Relaxed structures: I4mm Pb2ZrTiO6(110) [perovskite (100)] on Amm2 BaTiO3(100)

1 cell of Pb2ZrTiO6(110) on 2 of BaTiO3(100), with [1-1-1] along [010]; the film is strained by −0.1% and −3.1% in the plane and +1.6% along its normal. The learned potential PET-MAD placed the film on the substrate, for up to three pairs of terminations. DFT then relaxed up to 6 Å on each side of the interface, with the rest of the substrate held and the rest of the film rigid, and the same atoms of each slab alone.

The interface (10 Ba, 60 O, 10 Pb, 15 Ti and 5 Zr atoms), relaxed in r2SCAN+rVV10:
100
Lattice="-4.0028 4.0134 0 -4.024 -4.0134 0 0 0 51.84" pbc="T T F"
O -3.867 -1.916 6.796
O -5.926 0.146 6.798
O -1.912 0.146 6.798
O -3.857 2.097 6.796
Ti -6.071 1.95 6.917
Ti -2.057 1.95 6.917
Ba -8.018 0.006 8.714
Ba -4.005 0.006 8.714
O -5.963 -1.945 8.796
O -5.952 2.068 8.796
Ti -2.073 -2.066 10.799
O -3.916 -1.949 10.783
O -5.96 0.1 10.783
O -1.947 0.1 10.783
Ti -2.062 1.947 10.799
O -3.906 2.064 10.783
Ba -4.019 -4.008 12.764
O -5.97 -1.952 12.764
O -1.957 -1.952 12.764
Ba -4.008 0.005 12.764
O -3.937 -1.958 14.75
Ti -2.053 -2.048 14.75
O -5.971 0.081 14.75
O -1.958 0.081 14.75
Ti -2.043 1.965 14.75
O -3.927 2.055 14.75
Ba -4.019 -4.008 16.735
O -5.97 -1.952 16.735
O -1.957 -1.952 16.735
Ba -4.008 0.005 16.735
O -3.937 -1.958 18.721
Ti -2.053 -2.048 18.721
O -5.971 0.081 18.721
O -1.958 0.081 18.721
Ti -2.043 1.965 18.721
O -3.927 2.055 18.721
Ba -4.02 -4.008 20.701
O -1.957 -1.951 20.705
O -5.966 -1.949 20.7
Ba -4.01 0.003 20.702
Ti -2.06 -2.055 22.699
O -3.925 -1.952 22.699
O -5.968 0.092 22.694
O -1.952 0.088 22.691
Ti -2.056 1.956 22.682
O -3.921 2.057 22.687
O -5.985 -1.958 24.641
Ba -4.003 -3.987 24.679
Ba -3.989 0.021 24.685
O -5.958 2.054 24.69
O -3.936 -2.057 26.71
O -2.048 -0.044 26.726
O -6 0.091 26.731
Ti -5.945 2.068 26.708
Zr -5.969 -1.933 26.764
O -4.051 2.031 26.754
Pb -3.844 -3.737 28.734
O -2.118 -2.005 28.714
Pb -3.731 0.158 28.804
O -1.943 1.88 28.845
O -4.038 -2.277 30.83
Ti -5.906 -1.924 30.816
O -5.831 -0.078 30.785
O -2.236 0.043 30.814
Zr -5.887 2.074 30.799
O -3.891 2.11 30.78
Pb -3.758 0.238 32.777
O -2.033 1.913 32.784
Pb -7.771 0.238 32.863
O -6.038 1.906 32.895
O -3.929 -2.138 34.883
Zr -5.92 -1.944 34.875
O -2.068 -0.087 34.885
O -6.083 0.044 34.891
O -4.042 1.912 34.892
Ti -5.893 2.071 34.876
Pb -7.771 0.238 36.86
Pb -3.757 0.238 36.946
O -6.047 1.913 36.867
O -2.025 1.906 36.978
O -4.053 -2.101 38.974
Ti -5.904 -1.943 38.959
O -6.081 -0.087 38.968
O -2.07 0.044 38.974
O -3.918 1.875 38.966
Zr -5.909 2.07 38.958
Pb -3.754 0.156 40.915
Pb -3.834 -3.781 40.958
O -2.016 1.911 40.95
O -6.087 1.932 41.063
O -3.964 -2.509 42.984
O -2.482 -0.06 42.955
Zr -5.941 -1.909 43.053
Ti -5.894 2.084 43.093
O -5.657 0.081 43.19
O -4.051 2.373 43.155
O -2.288 -1.828 44.937
Pb -3.818 -3.635 45.003
Pb -3.58 0.111 45.027
O -1.802 1.587 45.048

The strained slab of I4mm Pb2ZrTiO6(110) [perovskite (100)] alone (30 O, 10 Pb, 5 Ti and 5 Zr atoms), relaxed in r2SCAN+rVV10:
50
Lattice="-4.0028 4.0134 0 -4.024 -4.0134 0 0 0 32" pbc="T T F"
O -3.884 -2.035 6.832
Zr -5.908 -1.935 6.927
O -1.955 -0.055 6.897
O -5.996 0.088 6.851
O -4.015 2.012 6.923
Ti -5.922 2.063 7.037
Pb -7.878 0.115 8.603
Pb -3.791 0.188 8.844
O -6.023 1.983 8.844
O -5.966 -2.042 8.897
Ti -5.888 -1.93 10.942
O -5.86 -0.081 10.931
O -2.18 0.05 10.892
O -3.894 2.056 10.882
O -4.038 -2.214 10.959
Zr -5.9 2.071 10.951
Pb -3.756 0.236 12.888
O -2.032 1.912 12.894
Pb -7.769 0.237 12.974
O -6.036 1.905 13.005
O -3.927 -2.139 14.993
Zr -5.918 -1.945 14.985
O -2.066 -0.088 14.996
O -6.082 0.043 15.001
O -4.04 1.911 15.002
Ti -5.891 2.069 14.986
Pb -7.769 0.236 16.97
O -6.045 1.912 16.977
Pb -3.755 0.237 17.056
O -2.023 1.905 17.088
O -4.051 -2.102 19.085
Ti -5.902 -1.944 19.069
O -6.079 -0.088 19.079
O -2.068 0.043 19.084
O -3.917 1.874 19.076
Zr -5.907 2.068 19.068
Pb -3.753 0.155 21.026
Pb -3.832 -3.782 21.068
O -2.014 1.91 21.061
O -6.086 1.931 21.173
O -3.962 -2.51 23.094
O -2.481 -0.061 23.066
Zr -5.939 -1.911 23.164
Ti -5.892 2.082 23.203
O -5.655 0.079 23.301
O -4.049 2.372 23.265
O -2.286 -1.829 25.047
Pb -3.816 -3.636 25.113
Pb -3.578 0.11 25.137
O -1.8 1.586 25.158

The interface (10 Ba, 60 O, 10 Pb, 15 Ti and 5 Zr atoms), relaxed in r2SCAN+rVV10:
100
Lattice="-4.0028 4.0134 0 -4.024 -4.0134 0 0 0 51.84" pbc="T T F"
O -5.97 -1.949 6.756
O -1.956 -1.949 6.756
Ba -8.022 -0.003 6.803
Ba -4.009 -0.003 6.803
Ti -6.043 1.973 8.648
Ti -2.029 1.973 8.648
O -3.953 -1.967 8.662
O -5.979 0.068 8.662
O -1.966 0.068 8.662
O -3.942 2.046 8.662
O -5.971 -1.951 10.691
O -1.958 -1.951 10.691
Ba -8.021 0.003 10.699
Ba -4.007 0.003 10.699
O -3.937 -1.958 12.661
Ti -2.053 -2.048 12.661
O -5.971 0.081 12.661
O -1.958 0.081 12.661
Ti -2.043 1.965 12.661
O -3.927 2.055 12.661
Ba -4.019 -4.008 14.647
O -5.97 -1.952 14.647
O -1.957 -1.952 14.647
Ba -4.008 0.005 14.647
O -3.937 -1.958 16.633
Ti -2.053 -2.048 16.633
O -5.971 0.081 16.633
O -1.958 0.081 16.633
Ti -2.043 1.965 16.633
O -3.927 2.055 16.633
Ba -4.019 -4.008 18.618
O -5.97 -1.952 18.618
O -1.957 -1.952 18.618
Ba -4.008 0.005 18.618
O -3.932 -1.954 20.605
O -5.966 0.097 20.595
O -1.954 0.094 20.595
Ti -6.071 1.948 20.6
Ti -2.046 1.947 20.598
O -3.916 2.059 20.621
O -5.954 -1.932 22.582
O -1.989 -1.932 22.586
Ba -3.994 0 22.623
Ba -3.983 3.983 22.606
O -6.017 0.136 24.444
O -1.956 0.134 24.443
Ti -6.016 1.879 24.541
Ti -1.932 1.877 24.534
O -3.987 -1.88 24.742
O -3.982 2.095 24.689
O -5.944 -1.812 26.494
O -2.05 -1.816 26.519
Ti -3.968 -1.636 26.794
Zr -3.944 2.384 26.795
O -4.022 0.171 27.003
O -4.042 -3.683 27.059
O -4.214 -1.739 28.765
Pb -5.693 0.358 28.831
Pb -1.676 0.352 28.809
O -4.146 2.227 28.875
O -4.111 -3.818 30.822
O -6.126 -1.835 30.898
O -1.979 -1.776 30.888
Zr -3.948 -1.684 30.864
O -4.184 0.321 30.853
Ti -3.94 2.328 30.868
Pb -5.829 0.507 32.829
O -4.104 2.182 32.836
O -4.106 -1.838 32.947
Pb -1.815 0.507 32.915
O -4.152 -3.7 34.943
O -6 -1.869 34.935
O -2.111 -1.832 34.944
Ti -3.961 -1.673 34.927
O -4.139 0.182 34.937
Zr -3.967 2.339 34.927
O -4.115 -1.831 36.919
Pb -1.815 0.507 36.912
Pb -5.828 0.507 36.998
O -4.096 2.176 37.029
O -4.149 -3.831 39.02
O -1.987 -1.869 39.018
O -6.124 -1.832 39.026
Zr -3.978 -1.674 39.01
O -4.141 0.313 39.025
Ti -3.951 2.34 39.01
Pb -5.825 0.426 40.967
Pb -1.881 0.502 41.009
O -4.087 2.18 41.002
O -4.156 -1.812 41.114
O -4.553 0.21 43.007
O -2.011 1.774 43.036
Ti -3.962 -1.66 43.144
Zr -3.988 2.373 43.105
O -3.725 -3.663 43.242
O -2.119 -1.37 43.206
O -4.359 -1.558 44.989
Pb -5.651 0.381 45.079
Pb -1.865 0.648 45.054
O -3.873 1.857 45.099

The interface (10 Ba, 60 O, 10 Pb, 15 Ti and 5 Zr atoms), relaxed in r2SCAN+rVV10:
100
Lattice="-4.0028 4.0134 0 -4.024 -4.0134 0 0 0 51.2" pbc="T T F"
O -5.97 -1.949 6.559
O -1.956 -1.949 6.559
Ba -8.022 -0.003 6.606
Ba -4.009 -0.003 6.606
O -3.953 -1.967 8.465
O -5.979 0.068 8.465
O -1.966 0.068 8.465
Ti -6.043 1.973 8.451
O -3.942 2.046 8.465
Ti -2.029 1.973 8.451
O -5.971 -1.951 10.494
O -1.958 -1.951 10.494
Ba -8.021 0.003 10.502
Ba -4.007 0.003 10.502
O -3.937 -1.958 12.464
Ti -2.053 -2.048 12.464
O -5.971 0.081 12.464
O -1.958 0.081 12.464
Ti -2.043 1.965 12.464
O -3.927 2.055 12.464
Ba -4.019 -4.008 14.45
O -5.97 -1.952 14.45
O -1.957 -1.952 14.45
Ba -4.008 0.005 14.45
O -3.937 -1.958 16.435
Ti -2.053 -2.048 16.435
O -5.971 0.081 16.435
O -1.958 0.081 16.435
Ti -2.043 1.965 16.435
O -3.927 2.055 16.435
Ba -4.019 -4.008 18.421
O -5.97 -1.952 18.421
O -1.957 -1.952 18.421
Ba -4.008 0.005 18.421
O -3.926 -1.954 20.406
O -5.966 0.093 20.406
O -1.954 0.091 20.409
Ti -6.066 1.954 20.401
Ti -2.054 1.955 20.415
O -3.918 2.06 20.408
Ba -4.023 -4.008 22.389
O -5.964 -1.944 22.388
Ba -4.01 0 22.395
O -5.957 2.062 22.391
O -3.919 -1.926 24.388
O -5.945 0.088 24.393
O -1.914 0.099 24.369
Ti -6.076 1.942 24.361
Ti -2.083 1.947 24.391
O -3.912 2.081 24.365
O -5.888 -1.935 26.336
O -1.87 -1.847 26.28
Pb -4.195 -0.184 26.329
Pb -0.196 -0.081 26.299
O -4.012 -1.74 28.34
O -6.016 -0.022 28.328
Ti -2.039 1.984 28.339
O -1.73 0.117 28.357
Zr -6.028 1.977 28.357
O -3.878 1.971 28.38
O -5.862 -1.913 30.314
Pb -4.155 -0.196 30.342
O -1.931 -1.847 30.439
Pb -0.211 -0.125 30.427
Ti -2.051 -2.025 32.407
O -3.906 -1.843 32.416
O -1.851 0.013 32.414
O -5.901 0.137 32.423
Zr -2.04 2.005 32.406
O -4.027 2.173 32.422
O -1.893 -1.872 34.398
Pb -0.213 -0.151 34.391
O -5.9 -1.88 34.508
Pb -4.227 -0.152 34.477
Zr -2.05 -2.009 36.489
O -4.037 -1.84 36.504
O -5.864 0.013 36.497
O -1.887 0.137 36.505
Ti -2.041 1.988 36.489
O -3.896 2.171 36.499
O -5.907 -1.872 38.48
Pb -4.227 -0.152 38.474
O -1.886 -1.88 38.591
Pb -0.213 -0.152 38.56
Ti -2.072 -2.028 40.54
O -3.906 -1.874 40.533
O -5.942 0.139 40.538
Zr -2.031 2.015 40.54
O -1.842 0.009 40.569
O -4.026 2.158 40.608
O -5.946 -1.933 42.638
O -1.964 -1.904 42.589
Pb -0.175 -0.144 42.567
Pb -4.108 -0.059 42.926
Ti -2.03 2.001 44.447
Zr -2.056 -2.014 44.559
O -5.963 -0.029 44.622
O -1.973 0.116 44.61
O -3.918 2.048 44.588
O -4.075 -1.906 44.651

The strained slab of I4mm Pb2ZrTiO6(110) [perovskite (100)] alone (30 O, 10 Pb, 5 Ti and 5 Zr atoms), relaxed in r2SCAN+rVV10:
50
Lattice="-4.0028 4.0134 0 -4.024 -4.0134 0 0 0 32" pbc="T T F"
O -2.111 -1.525 6.843
Pb -4.117 -0.313 6.89
Pb -0.334 -0.048 6.866
O -5.647 -2.121 6.955
O -6.297 -0.033 8.706
O -3.87 1.679 8.733
Zr -6.003 1.964 8.83
Ti -2.024 1.991 8.795
O -3.978 -1.462 8.904
O -1.441 0.109 8.933
O -5.851 -1.892 10.819
O -1.92 -1.838 10.934
Pb -4.084 -0.177 10.922
Pb -0.175 -0.072 10.968
Ti -2.037 -2.013 12.922
O -3.892 -1.83 12.932
O -1.837 0.026 12.929
O -5.886 0.15 12.938
Zr -2.026 2.017 12.921
O -4.013 2.186 12.937
O -1.879 -1.859 14.913
Pb -0.199 -0.139 14.906
O -5.886 -1.868 15.024
Pb -4.213 -0.14 14.992
Zr -2.036 -1.996 17.004
O -4.023 -1.827 17.02
O -5.85 0.026 17.012
O -1.873 0.15 17.021
Ti -2.027 2.001 17.005
O -3.882 2.183 17.014
O -5.893 -1.859 18.996
Pb -4.213 -0.139 18.989
O -1.872 -1.868 19.107
Pb -0.2 -0.14 19.075
O -3.892 -1.862 21.049
Zr -6.041 -1.986 21.056
Ti -2.058 -2.015 21.056
O -1.828 0.022 21.084
O -5.928 0.151 21.053
O -4.012 2.17 21.123
O -1.95 -1.892 23.104
Pb -0.161 -0.132 23.083
O -5.932 -1.921 23.154
Pb -4.094 -0.047 23.442
Ti -2.016 2.014 24.962
Zr -2.042 -2.001 25.075
O -5.949 -0.016 25.137
O -1.959 0.128 25.125
O -3.904 2.061 25.104
O -4.061 -1.893 25.166
